Relaxed crystal structures

Mn24ClF47 (P1), relaxed in r2SCAN+U:
{"group": "P1", "cell": {"a": 9.329, "b": 12.754, "c": 9.379, "alpha": 68.81, "beta": 109.58, "gamma": 111.41}, "sites": [["Mn", "1a", 0.4868, 0.2764, 0.7632], ["Mn", "1a", 0.8465, 0.0506, 0.9016], ["Mn", "1a", 0.9347, 0.3633, 0.8352], ["Mn", "1a", 0.7337, 0.2736, 0.5123], ["Mn", "1a", 0.315, 0.6082, 0.9241], ["Mn", "1a", 0.6822, 0.3888, 0.0697], ["Mn", "1a", 0.7591, 0.7244, 0.9782], ["Mn", "1a", 0.5715, 0.6099, 0.6742], ["Mn", "1a", 0.1544, 0.9396, 0.0975], ["Mn", "1a", 0.5052, 0.7286, 0.2255], ["Mn", "1a", 0.5972, 0.0574, 0.1531], ["Mn", "1a", 0.4099, 0.9457, 0.8448], ["Mn", "1a", 0.9895, 0.2747, 0.2663], ["Mn", "1a", 0.3482, 0.0567, 0.4031], ["Mn", "1a", 0.4301, 0.3932, 0.3181], ["Mn", "1a", 0.2491, 0.2733, 0.0173], ["Mn", "1a", 0.8108, 0.6165, 0.4088], ["Mn", "1a", 0.1827, 0.3906, 0.5697], ["Mn", "1a", 0.26, 0.7229, 0.4845], ["Mn", "1a", 0.0676, 0.6087, 0.1769], ["Mn", "1a", 0.6537, 0.9406, 0.5936], ["Mn", "1a", 0.0169, 0.7364, 0.7342], ["Mn", "1a", 0.1001, 0.0603, 0.6521], ["Mn", "1a", 0.9042, 0.9446, 0.3441], ["Cl", "1a", 0.8579, 0.5402, 0.6963], ["F", "1a", 0.7714, 0.109, 0.6506], ["F", "1a", 0.6817, 0.4449, 0.3924], ["F", "1a", 0.996, 0.208, 0.9505], ["F", "1a", 0.6979, 0.2772, 0.7283], ["F", "1a", 0.9668, 0.361, 0.6193], ["F", "1a", 0.8871, 0.3649, 0.0376], ["F", "1a", 0.7801, 0.2925, 0.2999], ["F", "1a", 0.7231, 0.8882, 0.8445], ["F", "1a", 0.5751, 0.4401, 0.8249], ["F", "1a", 0.5111, 0.7772, 0.5607], ["F", "1a", 0.8167, 0.5564, 0.0925], ["F", "1a", 0.5297, 0.6278, 0.8792], ["F", "1a", 0.7963, 0.7235, 0.7666], ["F", "1a", 0.7145, 0.7116, 0.1878], ["F", "1a", 0.6003, 0.6312, 0.4504], ["F", "1a", 0.5628, 0.2209, 0.0142], ["F", "1a", 0.4329, 0.7787, 0.9776], ["F", "1a", 0.3519, 0.112, 0.7303], ["F", "1a", 0.6519, 0.8897, 0.2669], ["F", "1a", 0.3692, 0.9573, 0.0541], ["F", "1a", 0.6373, 0.0401, 0.9487], ["F", "1a", 0.5569, 0.0411, 0.3671], ["F", "1a", 0.4468, 0.9599, 0.6303], ["F", "1a", 0.3951, 0.5565, 0.1744], ["F", "1a", 0.2738, 0.1079, 0.1529], ["F", "1a", 0.1839, 0.438, 0.9013], ["F", "1a", 0.4839, 0.2228, 0.4331], ["F", "1a", 0.203, 0.2925, 0.22], ["F", "1a", 0.471, 0.3733, 0.1166], ["F", "1a", 0.3925, 0.3761, 0.5342], ["F", "1a", 0.2713, 0.2848, 0.797], ["F", "1a", 0.2315, 0.8883, 0.3476], ["F", "1a", 0.1022, 0.4449, 0.3185], ["F", "1a", 0.0107, 0.7768, 0.0616], ["F", "1a", 0.3169, 0.5561, 0.5981], ["F", "1a", 0.0284, 0.6257, 0.3824], ["F", "1a", 0.2938, 0.7095, 0.2741], ["F", "1a", 0.2162, 0.7075, 0.6966], ["F", "1a", 0.1169, 0.6349, 0.9639], ["F", "1a", 0.0706, 0.2233, 0.5128], ["F", "1a", 0.9353, 0.7802, 0.4802], ["F", "1a", 0.8485, 0.1109, 0.2326], ["F", "1a", 0.1584, 0.8948, 0.7673], ["F", "1a", 0.8708, 0.9606, 0.5534], ["F", "1a", 0.1344, 0.0417, 0.4444], ["F", "1a", 0.0541, 0.0341, 0.8674], ["F", "1a", 0.9459, 0.9562, 0.1327]]}

ZnMn23F48 (P1), relaxed in r2SCAN+U:
{"group": "P1", "cell": {"a": 9.323, "b": 12.632, "c": 9.338, "alpha": 68.63, "beta": 109.79, "gamma": 111.47}, "sites": [["Zn", "1a", 0.4858, 0.2783, 0.764], ["Mn", "1a", 0.8482, 0.0564, 0.9035], ["Mn", "1a", 0.924, 0.3893, 0.8196], ["Mn", "1a", 0.7336, 0.2757, 0.5135], ["Mn", "1a", 0.3196, 0.6084, 0.9296], ["Mn", "1a", 0.6766, 0.3896, 0.0681], ["Mn", "1a", 0.7622, 0.7231, 0.9866], ["Mn", "1a", 0.5704, 0.6081, 0.6792], ["Mn", "1a", 0.1546, 0.9421, 0.096], ["Mn", "1a", 0.5129, 0.7253, 0.2352], ["Mn", "1a", 0.597, 0.0591, 0.1515], ["Mn", "1a", 0.4074, 0.9452, 0.8456], ["Mn", "1a", 0.9861, 0.277, 0.264], ["Mn", "1a", 0.347, 0.057, 0.402], ["Mn", "1a", 0.4285, 0.3906, 0.3228], ["Mn", "1a", 0.236, 0.2764, 0.0127], ["Mn", "1a", 0.8199, 0.6099, 0.4297], ["Mn", "1a", 0.1802, 0.3889, 0.5744], ["Mn", "1a", 0.2633, 0.7236, 0.487], ["Mn", "1a", 0.0697, 0.6084, 0.18], ["Mn", "1a", 0.6554, 0.943, 0.5951], ["Mn", "1a", 0.0144, 0.7252, 0.7372], ["Mn", "1a", 0.1028, 0.0601, 0.6546], ["Mn", "1a", 0.9049, 0.9439, 0.3469], ["F", "1a", 0.8958, 0.5558, 0.6813], ["F", "1a", 0.7689, 0.1115, 0.6524], ["F", "1a", 0.6805, 0.4446, 0.3972], ["F", "1a", 0.9838, 0.2225, 0.9353], ["F", "1a", 0.6899, 0.2918, 0.7211], ["F", "1a", 0.9633, 0.3728, 0.6136], ["F", "1a", 0.8876, 0.3756, 0.0347], ["F", "1a", 0.7756, 0.2916, 0.2983], ["F", "1a", 0.731, 0.8884, 0.8467], ["F", "1a", 0.5993, 0.4413, 0.816], ["F", "1a", 0.5151, 0.7773, 0.564], ["F", "1a", 0.8178, 0.5546, 0.1025], ["F", "1a", 0.5334, 0.6232, 0.8878], ["F", "1a", 0.7993, 0.7075, 0.7782], ["F", "1a", 0.7216, 0.7086, 0.2002], ["F", "1a", 0.6102, 0.625, 0.4643], ["F", "1a", 0.5617, 0.2228, 0.005], ["F", "1a", 0.4371, 0.778, 0.9838], ["F", "1a", 0.3565, 0.118, 0.7336], ["F", "1a", 0.653, 0.8896, 0.2712], ["F", "1a", 0.3686, 0.958, 0.0546], ["F", "1a", 0.636, 0.0392, 0.9484], ["F", "1a", 0.5561, 0.0418, 0.3661], ["F", "1a", 0.4464, 0.9594, 0.6316], ["F", "1a", 0.3959, 0.5554, 0.1814], ["F", "1a", 0.2706, 0.1113, 0.1508], ["F", "1a", 0.1782, 0.4439, 0.8945], ["F", "1a", 0.4839, 0.2225, 0.4323], ["F", "1a", 0.1995, 0.2927, 0.221], ["F", "1a", 0.4648, 0.3752, 0.1121], ["F", "1a", 0.3908, 0.3697, 0.5418], ["F", "1a", 0.2835, 0.2911, 0.8016], ["F", "1a", 0.2302, 0.8886, 0.3475], ["F", "1a", 0.1056, 0.4444, 0.3222], ["F", "1a", 0.0143, 0.7772, 0.0623], ["F", "1a", 0.3184, 0.5549, 0.6028], ["F", "1a", 0.0335, 0.625, 0.3878], ["F", "1a", 0.299, 0.7085, 0.278], ["F", "1a", 0.2214, 0.7079, 0.7006], ["F", "1a", 0.112, 0.6255, 0.9659], ["F", "1a", 0.0626, 0.2226, 0.5155], ["F", "1a", 0.9371, 0.7784, 0.4859], ["F", "1a", 0.8485, 0.112, 0.2302], ["F", "1a", 0.1562, 0.8914, 0.7687], ["F", "1a", 0.8712, 0.9602, 0.5562], ["F", "1a", 0.135, 0.0431, 0.4458], ["F", "1a", 0.0569, 0.042, 0.8673], ["F", "1a", 0.9469, 0.9586, 0.1334]]}

Mn23SnF48 (P1), relaxed in r2SCAN+U:
{"group": "P1", "cell": {"a": 9.395, "b": 12.652, "c": 9.373, "alpha": 68.38, "beta": 109.82, "gamma": 110.79}, "sites": [["Sn", "1a", 0.4974, 0.2729, 0.7528], ["Mn", "1a", 0.8412, 0.0721, 0.8926], ["Mn", "1a", 0.9493, 0.388, 0.823], ["Mn", "1a", 0.7489, 0.2723, 0.5131], ["Mn", "1a", 0.3227, 0.6124, 0.9294], ["Mn", "1a", 0.6917, 0.3937, 0.0729], ["Mn", "1a", 0.7644, 0.7293, 0.9871], ["Mn", "1a", 0.5693, 0.6144, 0.6799], ["Mn", "1a", 0.1485, 0.9473, 0.0937], ["Mn", "1a", 0.5134, 0.722, 0.2405], ["Mn", "1a", 0.5918, 0.0535, 0.1565], ["Mn", "1a", 0.3931, 0.9388, 0.8484], ["Mn", "1a", 0.9941, 0.273, 0.2587], ["Mn", "1a", 0.3439, 0.0577, 0.4067], ["Mn", "1a", 0.4374, 0.3917, 0.3176], ["Mn", "1a", 0.2573, 0.2786, 0.0152], ["Mn", "1a", 0.8224, 0.6069, 0.4328], ["Mn", "1a", 0.1794, 0.3981, 0.5567], ["Mn", "1a", 0.2588, 0.7252, 0.4848], ["Mn", "1a", 0.0717, 0.6136, 0.1767], ["Mn", "1a", 0.651, 0.9398, 0.5979], ["Mn", "1a", 0.0083, 0.7209, 0.7356], ["Mn", "1a", 0.075, 0.0513, 0.6489], ["Mn", "1a", 0.9017, 0.9406, 0.3408], ["F", "1a", 0.8993, 0.5503, 0.6856], ["F", "1a", 0.7874, 0.1056, 0.6378], ["F", "1a", 0.6855, 0.4389, 0.4132], ["F", "1a", 1.0139, 0.2213, 0.9533], ["F", "1a", 0.759, 0.253, 0.752], ["F", "1a", 0.9748, 0.3827, 0.6036], ["F", "1a", 0.8877, 0.369, 0.0284], ["F", "1a", 0.7872, 0.2929, 0.2985], ["F", "1a", 0.7304, 0.8944, 0.8483], ["F", "1a", 0.6053, 0.4519, 0.8258], ["F", "1a", 0.5088, 0.7795, 0.5596], ["F", "1a", 0.8217, 0.559, 0.1028], ["F", "1a", 0.5365, 0.6342, 0.8862], ["F", "1a", 0.7984, 0.7099, 0.779], ["F", "1a", 0.7212, 0.7054, 0.2035], ["F", "1a", 0.6175, 0.627, 0.4707], ["F", "1a", 0.5565, 0.2221, 0.0241], ["F", "1a", 0.4337, 0.7774, 0.9889], ["F", "1a", 0.3215, 0.1, 0.7331], ["F", "1a", 0.651, 0.8871, 0.2676], ["F", "1a", 0.3625, 0.9578, 0.0569], ["F", "1a", 0.6229, 0.0403, 0.944], ["F", "1a", 0.5491, 0.038, 0.3687], ["F", "1a", 0.4469, 0.9628, 0.6365], ["F", "1a", 0.4021, 0.5569, 0.1803], ["F", "1a", 0.2754, 0.111, 0.1557], ["F", "1a", 0.1951, 0.4459, 0.8992], ["F", "1a", 0.4937, 0.2209, 0.444], ["F", "1a", 0.2119, 0.2925, 0.2233], ["F", "1a", 0.4789, 0.3785, 0.1154], ["F", "1a", 0.3796, 0.3924, 0.5111], ["F", "1a", 0.2904, 0.2977, 0.7923], ["F", "1a", 0.2247, 0.8904, 0.3471], ["F", "1a", 0.0957, 0.4447, 0.3062], ["F", "1a", 0.0138, 0.7808, 0.065], ["F", "1a", 0.3193, 0.5585, 0.6042], ["F", "1a", 0.0345, 0.6249, 0.3873], ["F", "1a", 0.2993, 0.7062, 0.2804], ["F", "1a", 0.2198, 0.709, 0.7], ["F", "1a", 0.1122, 0.6244, 0.9652], ["F", "1a", 0.0693, 0.2248, 0.5104], ["F", "1a", 0.9367, 0.7748, 0.4839], ["F", "1a", 0.8429, 0.1103, 0.2294], ["F", "1a", 0.1429, 0.884, 0.7697], ["F", "1a", 0.8589, 0.9485, 0.5492], ["F", "1a", 0.1266, 0.0406, 0.4423], ["F", "1a", 0.0488, 0.0433, 0.8647], ["F", "1a", 0.9395, 0.9645, 0.1241]]}
